Relaxed structures from a DFT study of Sn on Ga's site at the threading edge (a-type) dislocation in GaN (P63mc)

They can include metastable forms and reference structures, such as a clean host or a free molecule. Learned potentials proposed many of the starting structures, and made any amorphous part.

The defect in the perfect supercell (Ga335N336Sn, charge +1), relaxed in r2SCAN:
672
Lattice="17.5099 -19.2996 0 20.6935 19.2996 0 0 0 10.3674" pbc="T T T"
Ga 15.882 -14.654 0.007
Ga 19.138 -14.653 0.008
Ga 1.618 -0.976 0.008
Ga 36.585 -0.977 0.008
Ga 3.246 1.844 0.008
Ga 34.957 1.844 0.008
N 11.142 -11.947 1.948
N 14.324 -11.945 1.95
N 20.696 -11.944 1.95
N 23.878 -11.947 1.948
N 9.55 -9.19 1.948
N 12.733 -9.188 1.948
N 15.918 -9.189 1.948
N 19.102 -9.188 1.948
N 22.287 -9.188 1.948
N 25.47 -9.19 1.948
N 7.959 -6.434 1.948
N 11.142 -6.432 1.948
N 14.326 -6.432 1.948
N 17.51 -6.432 1.948
N 20.694 -6.432 1.947
N 23.878 -6.432 1.947
N 27.061 -6.433 1.947
N 30.244 -6.434 1.948
N 6.368 -3.677 1.948
N 9.551 -3.676 1.948
N 12.735 -3.675 1.947
N 15.918 -3.675 1.947
N 19.102 -3.675 1.947
N 22.285 -3.675 1.947
N 25.469 -3.676 1.947
N 28.652 -3.676 1.948
N 31.835 -3.678 1.948
N 7.961 -0.919 1.949
N 11.144 -0.919 1.948
N 14.327 -0.918 1.947
N 17.51 -0.918 1.947
N 20.694 -0.918 1.947
N 23.877 -0.919 1.947
N 27.06 -0.919 1.948
N 30.242 -0.919 1.948
N 6.371 1.839 1.95
N 9.553 1.839 1.948
N 12.736 1.838 1.947
N 15.919 1.838 1.947
N 19.102 1.838 1.947
N 22.285 1.838 1.947
N 25.468 1.838 1.947
N 28.65 1.838 1.948
N 31.832 1.839 1.95
N 7.96 4.596 1.948
N 11.144 4.595 1.947
N 14.327 4.595 1.947
N 17.51 4.595 1.947
N 20.693 4.595 1.947
N 23.877 4.595 1.947
N 27.06 4.595 1.948
N 30.243 4.595 1.948
N 33.427 4.595 1.95
N 9.552 7.352 1.948
N 12.735 7.352 1.947
N 15.918 7.352 1.947
N 19.102 7.352 1.947
N 22.285 7.352 1.947
N 25.468 7.352 1.947
N 28.652 7.352 1.948
N 11.143 10.109 1.947
N 14.326 10.108 1.947
N 17.51 10.108 1.948
N 20.693 10.108 1.948
N 23.877 10.108 1.948
N 27.061 10.108 1.948
N 15.917 12.864 1.948
N 19.102 12.865 1.948
N 22.285 12.865 1.948
N 25.469 12.864 1.948
N 17.509 15.62 1.95
N 23.878 15.62 1.95
N 17.51 -17.462 2.047
N 15.918 -14.703 1.956
N 19.102 -14.703 1.956
N 22.286 -14.704 1.95
N 17.51 -11.945 1.951
N 1.593 -0.92 1.956
N 4.777 -0.92 1.951
N 33.426 -0.92 1.951
N 36.61 -0.92 1.956
N 3.185 1.837 1.956
N 35.018 1.837 1.956
N 20.694 15.622 1.95
Ga 14.317 -15.618 2.594
Ga 17.51 -15.58 2.633
Ga 20.703 -15.618 2.595
Ga 12.729 -12.861 2.589
Ga 22.291 -12.861 2.589
Ga 15.914 -12.849 2.592
Ga 19.106 -12.849 2.593
Ga 11.141 -10.107 2.587
Ga 14.324 -10.101 2.588
Ga 17.51 -10.099 2.588
Ga 20.697 -10.1 2.588
Ga 23.88 -10.106 2.587
Ga 27.062 -10.108 2.586
Ga 9.552 -7.352 2.586
Ga 25.469 -7.351 2.586
Ga 28.651 -7.353 2.586
Ga 12.734 -7.348 2.587
Ga 15.918 -7.347 2.587
Ga 19.103 -7.346 2.587
Ga 22.287 -7.348 2.586
Ga 4.781 -4.602 2.588
Ga 7.963 -4.597 2.587
Ga 11.145 -4.594 2.586
Ga 14.328 -4.592 2.586
Ga 17.511 -4.592 2.586
Ga 20.694 -4.592 2.586
Ga 23.876 -4.593 2.586
Ga 27.058 -4.596 2.586
Ga 30.24 -4.598 2.587
Ga 3.196 -1.85 2.592
Ga 35.007 -1.851 2.592
Ga 6.376 -1.842 2.588
Ga 9.556 -1.839 2.587
Ga 12.737 -1.837 2.586
Ga 15.919 -1.836 2.586
Ga 19.102 -1.836 2.586
Ga 22.284 -1.837 2.586
Ga 25.466 -1.838 2.586
Ga 28.647 -1.84 2.587
Ga 31.827 -1.843 2.588
Ga 1.63 0.898 2.634
Ga 4.793 0.914 2.593
Ga 7.968 0.918 2.588
Ga 11.148 0.919 2.586
Ga 14.329 0.92 2.586
Ga 17.511 0.92 2.586
Ga 20.693 0.92 2.586
Ga 23.875 0.919 2.586
Ga 27.056 0.918 2.586
Ga 30.235 0.917 2.588
Ga 33.411 0.914 2.592
Ga 36.575 0.898 2.633
Ga 6.375 3.678 2.589
Ga 9.556 3.677 2.587
Ga 12.737 3.676 2.586
Ga 15.919 3.676 2.586
Ga 19.102 3.676 2.586
Ga 22.284 3.676 2.586
Ga 25.466 3.676 2.586
Ga 28.648 3.676 2.587
Ga 31.829 3.678 2.589
Ga 7.963 6.436 2.587
Ga 11.145 6.434 2.586
Ga 14.327 6.433 2.586
Ga 17.51 6.432 2.586
Ga 20.693 6.432 2.586
Ga 23.876 6.432 2.586
Ga 27.058 6.433 2.586
Ga 30.241 6.435 2.587
Ga 12.734 9.189 2.586
Ga 15.918 9.188 2.586
Ga 19.101 9.187 2.586
Ga 22.285 9.187 2.586
Ga 25.468 9.188 2.586
Ga 28.652 9.19 2.586
Ga 14.324 11.944 2.587
Ga 17.508 11.943 2.587
Ga 20.693 11.942 2.587
Ga 23.878 11.943 2.587
Ga 27.063 11.944 2.587
Ga 15.912 14.697 2.588
Ga 19.1 14.697 2.589
Ga 22.287 14.697 2.589
Ga 20.693 17.45 2.595
N 14.324 -15.622 4.544
N 20.696 -15.622 4.544
N 12.734 -12.865 4.542
N 15.917 -12.862 4.543
N 19.103 -12.862 4.543
N 22.286 -12.865 4.542
N 11.143 -10.109 4.54
N 14.326 -10.106 4.54
N 17.51 -10.107 4.541
N 20.694 -10.106 4.54
N 23.877 -10.108 4.54
N 27.061 -10.109 4.539
N 9.552 -7.352 4.539
N 12.735 -7.351 4.539
N 15.918 -7.351 4.54
N 19.102 -7.35 4.54
N 22.286 -7.35 4.539
N 25.469 -7.352 4.539
N 28.652 -7.353 4.539
N 4.778 -4.597 4.54
N 7.96 -4.596 4.54
N 11.144 -4.595 4.539
N 14.327 -4.594 4.539
N 17.51 -4.594 4.539
N 20.693 -4.594 4.539
N 23.877 -4.594 4.539
N 27.06 -4.595 4.539
N 30.243 -4.596 4.54
N 3.187 -1.841 4.543
N 6.369 -1.839 4.541
N 9.552 -1.838 4.54
N 12.736 -1.838 4.539
N 15.919 -1.837 4.539
N 19.102 -1.837 4.539
N 22.285 -1.838 4.539
N 25.468 -1.838 4.539
N 28.651 -1.839 4.54
N 31.834 -1.839 4.541
N 35.016 -1.842 4.543
N 4.78 0.918 4.543
N 7.962 0.918 4.54
N 11.145 0.919 4.539
N 14.327 0.919 4.539
N 17.51 0.919 4.539
N 20.693 0.919 4.539
N 23.876 0.919 4.539
N 27.059 0.919 4.539
N 30.241 0.918 4.54
N 33.423 0.917 4.543
N 6.369 3.677 4.542
N 9.552 3.676 4.54
N 12.735 3.676 4.539
N 15.918 3.676 4.539
N 19.102 3.676 4.539
N 22.285 3.676 4.539
N 25.468 3.676 4.539
N 28.651 3.676 4.54
N 31.835 3.676 4.542
N 7.96 6.434 4.54
N 11.143 6.433 4.539
N 14.326 6.433 4.539
N 17.51 6.433 4.539
N 20.693 6.433 4.539
N 23.877 6.433 4.539
N 27.06 6.433 4.539
N 30.244 6.433 4.54
N 12.734 9.19 4.539
N 15.918 9.19 4.539
N 19.102 9.19 4.539
N 22.285 9.19 4.539
N 25.469 9.19 4.539
N 28.653 9.19 4.539
N 14.325 11.946 4.539
N 17.509 11.946 4.54
N 20.694 11.947 4.54
N 23.878 11.946 4.54
N 27.062 11.946 4.539
N 15.916 14.702 4.54
N 19.101 14.703 4.542
N 22.286 14.703 4.542
N 20.693 17.458 4.544
N 17.51 -15.618 4.571
N 1.597 0.916 4.571
N 36.606 0.916 4.571
Ga 17.51 -17.462 5.192
Ga 15.904 -14.691 5.184
Ga 19.116 -14.691 5.184
Ga 22.295 -14.699 5.182
Ga 11.138 -11.944 5.179
Ga 14.32 -11.939 5.18
Ga 17.51 -11.938 5.181
Ga 20.7 -11.938 5.18
Ga 23.882 -11.943 5.179
Ga 9.549 -9.189 5.178
Ga 12.732 -9.186 5.178
Ga 15.917 -9.184 5.179
Ga 19.103 -9.184 5.179
Ga 22.289 -9.185 5.178
Ga 25.471 -9.188 5.178
Ga 7.96 -6.435 5.178
Ga 11.143 -6.431 5.178
Ga 14.326 -6.43 5.178
Ga 17.51 -6.429 5.178
Ga 20.695 -6.429 5.178
Ga 23.878 -6.431 5.178
Ga 27.06 -6.433 5.178
Ga 30.242 -6.436 5.178
Ga 6.371 -3.68 5.179
Ga 9.554 -3.677 5.178
Ga 12.736 -3.675 5.178
Ga 15.919 -3.674 5.178
Ga 19.102 -3.674 5.178
Ga 22.285 -3.674 5.178
Ga 25.468 -3.675 5.178
Ga 28.649 -3.678 5.178
Ga 31.832 -3.68 5.179
Ga 1.596 -0.938 5.184
Ga 4.783 -0.923 5.181
Ga 7.965 -0.92 5.179
Ga 11.146 -0.919 5.178
Ga 14.328 -0.918 5.178
Ga 17.511 -0.918 5.177
Ga 20.693 -0.918 5.177
Ga 23.875 -0.918 5.178
Ga 27.057 -0.919 5.178
Ga 30.238 -0.921 5.179
Ga 33.42 -0.924 5.181
Ga 36.607 -0.938 5.184
Ga 3.203 1.844 5.184
Ga 6.378 1.839 5.18
Ga 9.557 1.839 5.178
Ga 12.738 1.839 5.178
Ga 15.92 1.838 5.178
Ga 19.102 1.838 5.177
Ga 22.284 1.838 5.177
Ga 25.465 1.838 5.178
Ga 28.646 1.838 5.178
Ga 31.825 1.839 5.18
Ga 35.001 1.843 5.184
Ga 7.965 4.598 5.179
Ga 11.146 4.596 5.178
Ga 14.328 4.595 5.178
Ga 17.511 4.595 5.177
Ga 20.693 4.594 5.177
Ga 23.875 4.595 5.178
Ga 27.057 4.595 5.178
Ga 30.238 4.597 5.179
Ga 33.419 4.6 5.181
Ga 9.554 7.354 5.178
Ga 12.736 7.352 5.178
Ga 15.918 7.351 5.178
Ga 19.102 7.35 5.178
Ga 22.285 7.35 5.178
Ga 25.467 7.351 5.178
Ga 28.65 7.353 5.178
Ga 11.143 10.109 5.178
Ga 14.326 10.107 5.178
Ga 17.509 10.105 5.178
Ga 20.693 10.105 5.178
Ga 23.877 10.106 5.178
Ga 27.06 10.107 5.178
Ga 15.916 12.861 5.178
Ga 19.101 12.859 5.179
Ga 22.286 12.86 5.179
Ga 25.471 12.861 5.178
Ga 17.505 15.613 5.18
Ga 20.693 15.612 5.181
Ga 23.881 15.614 5.18
N 15.907 -14.695 7.135
N 19.112 -14.695 7.135
N 22.288 -14.703 7.136
N 11.141 -11.946 7.132
N 14.322 -11.942 7.133
N 17.51 -11.944 7.135
N 20.697 -11.942 7.133
N 23.879 -11.946 7.132
N 9.55 -9.19 7.131
N 12.733 -9.188 7.131
N 15.918 -9.188 7.132
N 19.102 -9.188 7.132
N 22.287 -9.187 7.131
N 25.47 -9.19 7.131
N 7.959 -6.434 7.131
N 11.142 -6.432 7.131
N 14.326 -6.432 7.131
N 17.51 -6.432 7.131
N 20.694 -6.432 7.131
N 23.878 -6.432 7.131
N 27.061 -6.433 7.131
N 30.244 -6.434 7.131
N 6.369 -3.678 7.132
N 9.552 -3.676 7.131
N 12.735 -3.675 7.131
N 15.918 -3.675 7.131
N 19.102 -3.675 7.131
N 22.285 -3.675 7.131
N 25.469 -3.676 7.131
N 28.652 -3.677 7.131
N 31.835 -3.678 7.132
N 1.595 -0.933 7.135
N 4.778 -0.92 7.135
N 7.961 -0.919 7.132
N 11.144 -0.919 7.131
N 14.327 -0.918 7.131
N 17.51 -0.918 7.13
N 20.694 -0.918 7.13
N 23.877 -0.919 7.131
N 27.059 -0.919 7.131
N 30.242 -0.92 7.132
N 33.425 -0.921 7.135
N 36.608 -0.933 7.135
N 3.197 1.843 7.135
N 6.374 1.839 7.133
N 9.554 1.839 7.131
N 12.736 1.839 7.131
N 15.919 1.839 7.13
N 19.102 1.838 7.13
N 22.285 1.838 7.13
N 25.467 1.838 7.131
N 28.649 1.839 7.131
N 31.83 1.839 7.133
N 35.006 1.842 7.135
N 7.961 4.596 7.132
N 11.144 4.595 7.131
N 14.327 4.595 7.131
N 17.51 4.595 7.13
N 20.693 4.595 7.13
N 23.876 4.595 7.131
N 27.059 4.595 7.131
N 30.242 4.596 7.132
N 33.425 4.597 7.136
N 9.552 7.353 7.131
N 12.735 7.352 7.131
N 15.918 7.352 7.131
N 19.102 7.352 7.131
N 22.285 7.352 7.131
N 25.468 7.352 7.131
N 28.652 7.352 7.131
N 11.143 10.109 7.131
N 14.326 10.108 7.131
N 17.51 10.108 7.131
N 20.693 10.108 7.131
N 23.877 10.108 7.131
N 27.061 10.108 7.131
N 15.917 12.863 7.131
N 19.101 12.864 7.132
N 22.285 12.864 7.132
N 25.47 12.863 7.131
N 17.507 15.617 7.133
N 20.693 15.62 7.136
N 23.879 15.618 7.133
N 17.51 -17.462 7.167
Ga 17.51 -15.589 7.727
Ga 1.622 0.902 7.728
Ga 36.581 0.902 7.727
Ga 14.316 -15.618 7.774
Ga 20.704 -15.617 7.774
Ga 12.729 -12.86 7.771
Ga 22.291 -12.86 7.771
Ga 15.913 -12.848 7.77
Ga 19.108 -12.848 7.771
Ga 11.141 -10.106 7.77
Ga 14.323 -10.1 7.77
Ga 17.51 -10.099 7.771
Ga 20.697 -10.099 7.77
Ga 23.88 -10.105 7.77
Ga 27.062 -10.108 7.77
Ga 9.552 -7.352 7.77
Ga 25.469 -7.351 7.77
Ga 28.651 -7.353 7.77
Ga 12.734 -7.348 7.77
Ga 15.918 -7.346 7.77
Ga 19.103 -7.346 7.77
Ga 22.287 -7.347 7.77
Ga 4.782 -4.603 7.77
Ga 7.963 -4.598 7.77
Ga 11.145 -4.594 7.77
Ga 14.327 -4.592 7.769
Ga 17.511 -4.592 7.769
Ga 20.694 -4.592 7.769
Ga 23.876 -4.593 7.769
Ga 27.058 -4.596 7.77
Ga 30.24 -4.598 7.77
Ga 3.197 -1.852 7.77
Ga 35.007 -1.853 7.771
Ga 6.376 -1.843 7.771
Ga 9.556 -1.839 7.77
Ga 12.738 -1.837 7.769
Ga 15.92 -1.836 7.769
Ga 19.102 -1.836 7.769
Ga 22.284 -1.837 7.769
Ga 25.466 -1.838 7.769
Ga 28.647 -1.84 7.77
Ga 31.827 -1.843 7.771
Ga 4.795 0.915 7.771
Ga 7.969 0.918 7.77
Ga 11.148 0.919 7.77
Ga 14.329 0.92 7.769
Ga 17.511 0.92 7.769
Ga 20.693 0.92 7.769
Ga 23.874 0.919 7.769
Ga 27.055 0.918 7.77
Ga 30.234 0.917 7.77
Ga 33.409 0.914 7.771
Ga 6.376 3.678 7.771
Ga 9.556 3.677 7.77
Ga 12.737 3.676 7.769
Ga 15.919 3.676 7.769
Ga 19.102 3.676 7.769
Ga 22.284 3.676 7.769
Ga 25.466 3.676 7.77
Ga 28.647 3.676 7.77
Ga 31.828 3.677 7.771
Ga 7.963 6.436 7.771
Ga 11.145 6.434 7.77
Ga 14.327 6.432 7.769
Ga 17.51 6.432 7.769
Ga 20.693 6.432 7.769
Ga 23.876 6.432 7.769
Ga 27.058 6.433 7.77
Ga 30.24 6.435 7.771
Ga 12.734 9.189 7.769
Ga 15.918 9.188 7.769
Ga 19.101 9.187 7.77
Ga 22.285 9.187 7.77
Ga 25.469 9.188 7.77
Ga 28.652 9.19 7.77
Ga 14.323 11.943 7.77
Ga 17.508 11.942 7.77
Ga 20.693 11.942 7.771
Ga 23.878 11.943 7.77
Ga 27.063 11.944 7.77
Ga 15.912 14.696 7.77
Ga 19.099 14.696 7.771
Ga 22.288 14.696 7.771
Ga 20.693 17.449 7.774
N 14.327 -15.624 9.732
N 20.693 -15.624 9.732
N 17.51 -15.528 9.699
N 12.734 -12.864 9.725
N 22.286 -12.864 9.725
N 15.913 -12.844 9.725
N 19.107 -12.844 9.725
N 11.143 -10.108 9.723
N 14.324 -10.101 9.723
N 17.51 -10.101 9.724
N 20.696 -10.1 9.723
N 23.878 -10.108 9.723
N 27.061 -10.109 9.723
N 9.552 -7.352 9.723
N 25.469 -7.352 9.723
N 28.651 -7.353 9.723
N 12.734 -7.349 9.723
N 15.918 -7.348 9.723
N 19.102 -7.348 9.723
N 22.286 -7.349 9.723
N 4.782 -4.602 9.723
N 7.962 -4.597 9.723
N 11.144 -4.594 9.723
N 14.327 -4.593 9.723
N 17.51 -4.593 9.723
N 20.694 -4.593 9.723
N 23.877 -4.594 9.723
N 27.059 -4.596 9.723
N 30.241 -4.597 9.723
N 3.2 -1.854 9.725
N 35.003 -1.854 9.725
N 6.374 -1.842 9.724
N 9.554 -1.839 9.723
N 12.736 -1.838 9.723
N 15.919 -1.837 9.722
N 19.102 -1.837 9.722
N 22.285 -1.837 9.722
N 25.467 -1.838 9.723
N 28.649 -1.839 9.723
N 31.829 -1.842 9.724
N 1.675 0.871 9.7
N 4.798 0.913 9.725
N 7.968 0.917 9.723
N 11.147 0.919 9.723
N 14.328 0.919 9.722
N 17.51 0.92 9.722
N 20.693 0.919 9.722
N 23.875 0.919 9.722
N 27.057 0.919 9.723
N 30.235 0.917 9.723
N 33.406 0.912 9.725
N 36.529 0.871 9.7
N 6.37 3.676 9.725
N 9.553 3.676 9.723
N 12.736 3.676 9.723
N 15.919 3.676 9.723
N 19.102 3.676 9.722
N 22.285 3.676 9.722
N 25.468 3.676 9.723
N 28.651 3.676 9.723
N 31.834 3.675 9.725
N 7.96 6.434 9.724
N 11.143 6.433 9.723
N 14.326 6.433 9.723
N 17.51 6.433 9.723
N 20.693 6.433 9.723
N 23.877 6.433 9.723
N 27.06 6.433 9.723
N 30.244 6.433 9.724
N 12.734 9.189 9.723
N 15.918 9.189 9.723
N 19.102 9.19 9.723
N 22.285 9.19 9.723
N 25.469 9.19 9.723
N 28.653 9.189 9.723
N 14.324 11.944 9.723
N 17.509 11.946 9.724
N 20.693 11.946 9.724
N 23.878 11.946 9.724
N 27.063 11.945 9.723
N 15.912 14.698 9.723
N 19.1 14.702 9.725
N 22.287 14.703 9.725
N 20.694 17.462 9.732
Sn 17.51 -17.462 10.359
Ga 22.3 -14.696 10.366
Ga 11.137 -11.943 10.363
Ga 14.314 -11.928 10.365
Ga 17.51 -11.928 10.366
Ga 20.706 -11.928 10.365
Ga 23.884 -11.942 10.363
Ga 9.549 -9.189 10.362
Ga 12.73 -9.183 10.362
Ga 15.917 -9.181 10.363
Ga 19.104 -9.181 10.363
Ga 22.291 -9.182 10.362
Ga 25.471 -9.188 10.362
Ga 7.961 -6.435 10.362
Ga 11.142 -6.431 10.362
Ga 14.326 -6.429 10.362
Ga 17.51 -6.428 10.362
Ga 20.695 -6.428 10.362
Ga 23.879 -6.43 10.362
Ga 27.06 -6.433 10.361
Ga 30.242 -6.437 10.362
Ga 6.374 -3.682 10.363
Ga 9.554 -3.677 10.362
Ga 12.736 -3.674 10.361
Ga 15.919 -3.673 10.361
Ga 19.102 -3.673 10.361
Ga 22.285 -3.674 10.361
Ga 25.467 -3.675 10.361
Ga 28.649 -3.678 10.362
Ga 31.829 -3.683 10.363
Ga 4.792 -0.928 10.366
Ga 7.968 -0.921 10.363
Ga 11.148 -0.919 10.362
Ga 14.329 -0.918 10.361
Ga 17.511 -0.917 10.361
Ga 20.693 -0.918 10.361
Ga 23.875 -0.918 10.361
Ga 27.056 -0.919 10.362
Ga 30.235 -0.922 10.363
Ga 33.411 -0.929 10.366
Ga 6.39 1.839 10.365
Ga 9.561 1.839 10.363
Ga 12.739 1.839 10.361
Ga 15.92 1.839 10.361
Ga 19.102 1.839 10.361
Ga 22.283 1.838 10.361
Ga 25.464 1.838 10.361
Ga 28.643 1.838 10.362
Ga 31.813 1.839 10.365
Ga 7.967 4.598 10.363
Ga 11.147 4.596 10.362
Ga 14.328 4.595 10.361
Ga 17.511 4.595 10.361
Ga 20.693 4.594 10.361
Ga 23.875 4.595 10.361
Ga 27.056 4.596 10.362
Ga 30.237 4.597 10.363
Ga 33.413 4.603 10.365
Ga 9.554 7.354 10.362
Ga 12.736 7.351 10.361
Ga 15.919 7.35 10.361
Ga 19.102 7.35 10.361
Ga 22.284 7.35 10.361
Ga 25.467 7.351 10.361
Ga 28.649 7.353 10.362
Ga 11.143 10.109 10.362
Ga 14.325 10.105 10.362
Ga 17.509 10.105 10.362
Ga 20.693 10.105 10.362
Ga 23.877 10.105 10.362
Ga 27.061 10.106 10.362
Ga 15.914 12.857 10.363
Ga 19.1 12.858 10.363
Ga 22.286 12.858 10.363
Ga 25.472 12.858 10.363
Ga 17.499 15.602 10.365
Ga 20.693 15.606 10.365
Ga 23.888 15.603 10.365
